Relaxed structures from a DFT study of Si on Hf's site near the interface of HfO2 on Si(001)

They can include metastable forms and reference structures, such as a clean host or a free molecule. Learned potentials proposed many of the starting structures, and made any amorphous part.

A periodic cell (H8Hf77O180Si209), relaxed in HSE06:
474
Lattice="10.8885 10.8885 0 -10.8885 10.8885 0 -0.3885 -0.5417 31.6355" pbc="T T T"
O -4.304 9.625 0.096
O 1.378 9.366 0.188
O 1.122 15.005 0.217
O 1.395 20.25 0.154
O 1.213 4.148 0.337
Si 7.685 8.37 0.391
Si 0.197 21.347 0.384
Si -3.195 8.41 0.457
Si 0.18 10.466 0.471
Si 5.394 10.668 0.462
Si 2.335 13.925 0.465
Si 2.414 3.057 0.583
Si -5.362 10.807 0.58
Si -5.02 5.05 0.742
Si 0 5.19 0.693
Si 2.422 8.226 0.745
Si 7.478 14.116 0.739
Si -5.036 15.838 0.732
Si 0.013 16.122 0.673
Si 2.463 19.136 0.703
Si -3.393 14.077 0.799
Si 1.241 1.3 1.691
Si 9.368 9.469 1.695
Si 1.236 12.211 1.714
Si -1.511 9.468 1.781
Si 6.568 12.243 1.818
Si 3.967 14.983 1.813
Si 4.008 4.08 1.95
Si 6.72 6.782 1.89
Si -6.898 9.547 1.889
Si 3.958 9.499 1.93
Si -1.571 4.043 1.969
Si 1.165 6.747 2.006
Si -4.142 6.819 1.969
Si -4.239 12.271 2.008
Si -1.545 14.955 1.955
Si 1.21 17.652 1.981
Si 8.043 10.877 3.097
Si -0.143 2.602 3.162
Si 5.318 8.11 3.248
Si -8.314 10.908 3.191
Si -2.793 10.873 3.214
Si 2.571 10.916 3.201
Si -0.143 13.511 3.178
Si 5.22 13.568 3.228
Si -0.222 19.038 3.209
Si 2.623 5.432 3.288
Si -2.802 5.485 3.348
Si -0.217 8.145 3.265
Si -5.576 8.153 3.262
Si 2.64 16.313 3.251
Si -2.82 16.372 3.319
Si -5.64 13.569 3.356
Si 1.216 4.012 4.541
Si 6.697 9.523 4.521
Si 9.371 12.189 4.546
Si 1.23 14.918 4.531
Si 1.181 20.414 4.527
Si 3.942 6.8 4.642
Si -4.192 9.525 4.572
Si 1.193 9.532 4.554
Si -1.475 12.211 4.607
Si 3.904 12.233 4.619
Si -4.234 14.977 4.617
Si 6.631 14.953 4.561
Si 3.943 17.689 4.62
Si -1.475 6.807 4.708
Si -7.001 12.208 4.656
Si -1.482 17.706 4.665
Si 2.55 8.169 5.938
Si -5.58 10.852 5.944
Si 5.315 10.857 5.906
Si 10.717 10.851 5.93
Si -2.862 13.587 5.938
Si 8.009 13.576 5.898
Si -0.105 16.293 5.929
Si 2.538 19.048 5.918
Si 2.539 2.699 5.976
Si -0.099 5.39 5.952
Si 5.292 5.428 5.988
Si -2.88 8.173 5.982
Si 8.01 8.184 5.953
Si -0.143 10.858 5.969
Si 2.552 13.596 5.959
Si 5.292 16.305 5.957
Si 1.171 1.332 7.297
Si -1.512 4.045 7.264
Si 3.916 4.06 7.329
Si -4.24 6.792 7.302
Si 1.227 6.774 7.317
Si 6.656 6.814 7.302
Si -6.966 9.494 7.276
Si -1.515 9.513 7.337
Si 3.938 9.513 7.272
Si 9.369 9.513 7.323
Si -4.234 12.227 7.305
Si 1.202 12.233 7.309
Si 6.655 12.222 7.285
Si -1.494 14.952 7.277
Si 3.92 14.953 7.317
Si 1.219 17.666 7.308
Si -2.861 5.423 8.616
Si -5.624 8.132 8.65
Si -8.329 10.86 8.62
Si 2.578 10.869 8.627
Si -2.856 16.326 8.617
Si -0.175 2.699 8.651
Si 2.572 5.423 8.7
Si -0.16 8.128 8.67
Si 5.272 8.149 8.651
Si -2.887 10.869 8.688
Si 7.999 10.869 8.677
Si -5.601 13.578 8.67
Si -0.158 13.597 8.655
Si 5.29 13.576 8.656
Si 2.569 16.312 8.69
Si -0.164 19.02 8.664
Si -1.525 1.355 10.018
Si 1.182 4.046 10.029
Si -4.222 4.083 9.972
Si -6.948 6.779 10.041
Si -1.525 6.755 10.019
Si 3.946 6.788 10.038
Si -9.671 9.504 9.988
Si -4.281 9.493 10.018
Si 1.226 9.507 9.983
Si 6.611 9.502 10.022
Si -6.996 12.208 10.003
Si -1.514 12.249 10.014
Si 3.904 12.216 10.008
Si 1.191 14.941 10.036
Si -4.219 14.981 9.971
Si -1.522 17.652 10.024
Si -0.134 -0.009 11.335
Si -2.874 2.752 11.347
Si -0.124 10.882 11.33
Si -2.864 13.646 11.34
Si 2.541 2.672 11.384
Si -5.579 5.395 11.374
Si -0.166 5.408 11.401
Si 5.312 5.403 11.371
Si -2.938 8.089 11.352
Si 7.952 8.094 11.354
Si -8.324 8.153 11.364
Si 2.566 8.157 11.364
Si -5.66 10.852 11.377
Si 5.233 10.858 11.382
Si 2.55 13.565 11.388
Si -0.16 16.303 11.405
Si -1.531 9.496 12.571
Si 9.35 9.497 12.583
Si -4.303 12.32 12.609
Si 6.578 12.321 12.625
Si 3.937 4.031 12.699
Si 1.24 6.771 12.71
Si 3.939 14.918 12.713
Si 1.244 17.662 12.721
Si 1.189 1.323 12.782
Si -1.527 4.061 12.786
Si -4.262 6.731 12.794
Si 6.628 6.736 12.793
Si -7.008 9.488 12.783
Si 3.882 9.492 12.783
Si 1.197 12.214 12.781
Si -1.521 14.953 12.786
Si -2.899 10.936 13.791
Si 7.975 10.932 13.804
Si -0.202 8.149 13.94
Si -0.201 19.041 13.946
Si 2.637 5.404 14.069
Si -5.668 8.086 14.129
Si 5.215 8.086 14.126
Si -5.62 13.586 14.107
Si 5.259 13.581 14.129
Si 2.648 16.298 14.083
Si -0.139 2.72 14.157
Si -2.898 5.372 14.194
Si -8.355 10.857 14.181
Si 2.537 10.862 14.185
Si -0.126 13.614 14.155
Si -2.895 16.264 14.189
Si -4.214 9.604 15.132
Si 6.654 9.603 15.146
Si -1.66 1.317 15.291
Si -1.647 12.212 15.284
Si -1.432 6.776 15.389
Si -9.783 9.425 15.42
Si 1.113 9.419 15.409
Si -1.431 17.664 15.387
Si 1.295 4.093 15.488
Si -6.931 12.199 15.528
Si 1.303 14.985 15.498
Si -4.305 4.024 15.585
Si -6.969 6.722 15.617
Si 3.91 6.715 15.598
Si 3.945 12.197 15.561
Si -4.303 14.919 15.575
Si 8.086 8.342 16.411
Si -2.784 8.359 16.417
Si -0.567 10.6 16.546
Si 1.979 7.613 16.625
Si 10.295 10.588 16.556
Si 1.975 18.503 16.626
Si 0.324 5.869 16.684
Si -5.342 10.893 16.722
Si 0.322 16.757 16.685
Si 5.523 10.874 16.754
Si -3.213 13.192 16.751
Si 7.661 13.177 16.762
Si 2.893 2.958 16.854
Si 2.895 13.864 16.89
Si 5.116 5.196 17.069
Si 5.138 16.095 17.088
O -1.717 9.493 17.187
O 9.144 9.481 17.184
O 6.938 7.623 17.268
O -3.913 7.688 17.328
O -4.26 12.016 17.288
O 6.609 12.003 17.306
O 4.011 4.008 17.533
O 4.023 14.913 17.568
O -5.894 9.932 17.944
H -2.52 13.735 17.944
O -0.347 0.409 18.02
H -2.536 2.835 17.952
H 2.189 8.033 18.027
O 4.968 9.907 17.979
O -0.29 11.298 18.011
H 2.165 18.926 18.029
O 2.321 2.305 18.236
O -0.044 5.423 18.19
O -0.038 16.298 18.188
O 2.338 13.241 18.298
O -5.144 5.763 18.503
O 5.683 5.76 18.498
Hf -4.911 8.03 19.035
Hf 5.936 7.979 18.972
O 7.663 8.96 19.332
Hf -1.655 10.222 19.298
Hf 9.154 10.238 19.305
Hf 0.968 1.397 19.423
O -3.158 8.98 19.422
O -6.988 7.923 19.524
O -9.228 10.309 19.505
Hf 0.984 12.272 19.464
O 3.882 7.92 19.594
O 1.659 10.294 19.57
Hf -7.226 10.018 19.678
O -0.356 13.697 19.748
O -0.33 2.851 19.757
O -2.309 6.173 19.849
Hf 3.655 10.015 19.756
O 8.038 11.826 19.847
O -2.341 17.007 19.804
Hf -0.788 4.871 19.935
O -2.816 11.761 19.883
O -6.579 11.963 19.947
O 4.271 11.979 19.928
Hf -0.8 15.72 19.922
O -4.938 13.913 20.02
O 5.911 13.917 20.045
Hf 3.862 14.092 20.147
Hf -6.966 14.074 20.188
O -0.767 8.748 20.301
O -0.809 19.64 20.256
Hf -4.075 4.99 20.416
O 2.428 15.483 20.437
Hf -4.083 15.842 20.432
O 2.466 4.574 20.466
O -2.412 3.791 20.592
O -5.409 9.733 20.593
O -2.405 14.658 20.64
O -4.37 7.14 20.735
O 6.483 7.121 20.685
O 5.465 9.787 20.665
Hf 6.204 11.883 20.743
O -0.431 0.386 20.753
O -0.414 11.258 20.801
Hf -4.661 11.785 20.771
O 2.063 1.988 21.026
O 4.791 5.074 21.046
O 4.771 15.983 20.978
O 2.049 12.88 21.066
Hf 3.27 17.524 21.056
Hf -2.536 18.721 21.112
Hf 3.331 6.638 21.155
Hf -2.493 7.851 21.187
Hf -1.691 2.03 21.333
Hf -10.062 9.579 21.428
Hf -1.706 12.899 21.357
O 0.332 5.3 21.515
Hf 0.797 9.582 21.547
O 0.296 16.121 21.517
O 1.469 18.532 21.489
O 1.501 7.669 21.622
O -7.967 10.074 21.604
O 2.854 10.156 21.703
O 7.739 9.862 21.759
O -3.295 9.876 21.909
Hf 1.643 3.816 22.246
O -3.593 12.824 22.168
O 7.318 12.85 22.151
O -6.872 13.783 22.211
O 3.916 13.871 22.208
O -6.487 7.652 22.267
O 4.399 7.714 22.334
Hf 1.638 14.702 22.294
O -1.779 6.312 22.432
O -1.772 17.25 22.38
O -0.237 2.846 22.523
O -4.03 4.98 22.457
O -0.227 13.64 22.528
O -4.012 15.849 22.477
O -5.649 11.356 22.627
O 5.218 11.451 22.624
Hf -5.217 9.081 22.729
Hf 5.72 9.145 22.715
Hf -7.692 11.77 22.697
O -0.809 8.679 22.797
Hf 3.209 11.826 22.762
O 2.943 16.432 22.836
O -0.67 19.615 22.811
O 3.018 5.439 22.928
Hf 0.137 17.633 22.945
Hf 0.123 6.745 22.999
Hf 4.936 15.529 23.104
O 7.398 7.973 23.163
O -9.833 10.651 23.237
Hf -5.882 15.411 23.216
O -3.501 7.947 23.264
O 9.213 11.708 23.367
O 0.881 10.495 23.49
O -1.767 11.667 23.47
O 2.025 2.269 23.639
Hf 8.655 9.786 23.608
Hf -2.309 9.738 23.734
O 1.975 13.124 23.718
O 0.833 5.043 24.048
Hf -3.097 5.992 24.029
O 0.839 15.932 24.031
Hf -3.077 16.925 23.997
Hf 0.204 1.509 24.059
Hf -4.073 12.373 24.101
Hf 6.858 12.375 24.084
O 6.759 10.367 24.221
Hf 0.12 12.406 24.153
O 5.841 14.092 24.225
O -4.922 14.105 24.338
O 1.606 18.644 24.279
O 1.608 7.731 24.395
O -4.251 10.346 24.439
O -7.558 10.663 24.445
O -5.165 5.959 24.535
O 5.703 6.007 24.506
O 3.241 10.701 24.541
O -5.939 8.539 24.74
O -0.993 6.641 24.846
O 4.981 8.675 24.754
O 3.613 15.225 24.829
O -0.988 17.538 24.797
Hf 2.597 5.965 24.934
Hf 2.54 16.927 24.911
O 3.666 4.231 25.095
Hf -9.233 9.619 25.163
O -2.399 4.411 25.255
Hf 1.616 9.567 25.299
O -2.468 15.392 25.285
O -0.207 13.801 25.381
O 0.217 2.865 25.527
O 8.845 9.726 25.625
O 5.315 12.135 25.592
O -5.729 12.225 25.626
O -2.035 9.608 25.733
Hf -0.411 4.789 25.77
Hf -6.052 10.259 25.842
O -10.109 11.341 25.754
O 8.02 12.454 25.772
Hf -0.445 15.664 25.777
O -3.264 18.048 25.756
O -3.284 7.02 25.871
Hf 4.704 10.291 25.95
O -2.937 12.379 25.853
O 0.828 11.435 26.043
Hf 4.553 13.965 25.98
Hf -5.269 7.22 26.139
Hf 5.662 7.294 26.068
Hf -6.522 13.858 26.419
Hf -1.48 18.791 26.411
O 1.389 5.614 26.525
O -7.295 6.732 26.537
O 3.643 6.816 26.464
O 1.322 16.531 26.488
Hf -1.524 7.737 26.556
O 0.323 19.726 26.62
O -7.803 9.417 26.656
O 0.319 8.695 26.771
O 3.036 9.457 26.836
Hf -3.048 14.176 26.924
O -4.938 14.994 26.923
Hf -3.08 3.284 26.958
O -4.68 9.158 27.041
O 6.231 9.245 27.028
O 5.917 14.998 26.966
Hf 0.48 1.81 27.34
O 2.487 2.658 27.348
Hf 7.995 10.781 27.294
O 3.173 13.607 27.259
O -1.09 3.39 27.371
Hf -2.849 10.762 27.363
O -0.992 5.986 27.529
O -1.177 14.637 27.482
Si 0.554 11.89 27.602
O -1.026 17.269 27.666
O -1.054 0.485 27.853
O -6.404 11.15 27.943
O -0.942 11.219 27.925
O 4.475 11.161 28.035
O 7.096 12.558 28.042
Hf 2.308 6.59 28.078
O 6.124 6.717 28.062
O 8.851 8.944 28.131
Hf 2.203 17.306 28.135
O -4.876 6.714 28.166
O -3.649 12.599 28.164
O -1.994 8.799 28.257
O 0.82 13.286 28.262
O -9.453 11.025 28.524
O 3.647 5.232 28.648
Hf -7.816 9.792 28.6
O 1.387 10.821 28.574
Hf -0.103 20.575 28.648
O -3.06 4.326 28.789
Hf -0.102 9.407 28.85
O -6.181 13.793 28.758
O -3.155 15.316 28.847
O 3.6 16.049 28.773
Hf 3.216 9.814 28.892
Hf -5.139 15.776 28.876
O 1.619 19.186 28.863
Hf -5.105 4.826 29.009
Hf 2.477 14.25 28.961
Hf -1.145 15.896 29.022
O 1.047 15.87 29.04
O 0.516 2.922 29.108
Hf -0.801 4.604 29.051
O 1.668 8.303 29.062
Hf 6.477 8.462 29.138
O -3.924 10.402 29.137
Hf 2.477 3.556 29.178
O 1.197 5.304 29.178
Hf -4.509 8.445 29.21
O 6.999 10.413 29.227
O 4.478 8.384 29.253
Hf -5.25 12.009 29.279
O -6.447 8.638 29.438
Hf 5.661 12.005 29.353
O 4.961 13.838 29.387
O 10.234 10.174 30.498
O -3.326 18.258 30.49
O -3.342 7.431 30.557
O -0.708 10.16 30.587
O 2.526 13.11 30.621
O 4.412 10.758 30.68
O -8.137 13.295 30.773
O -5.558 15.719 30.809
O -1.073 5.112 30.946
O -5.425 5.185 30.909
O -6.136 11.127 30.884
H 7.426 13.23 30.936
H -3.551 13.139 30.984
O -1.081 16.18 30.996
H 2.69 7.003 31.233
H 2.703 17.9 31.179
O 6.126 8.988 31.62
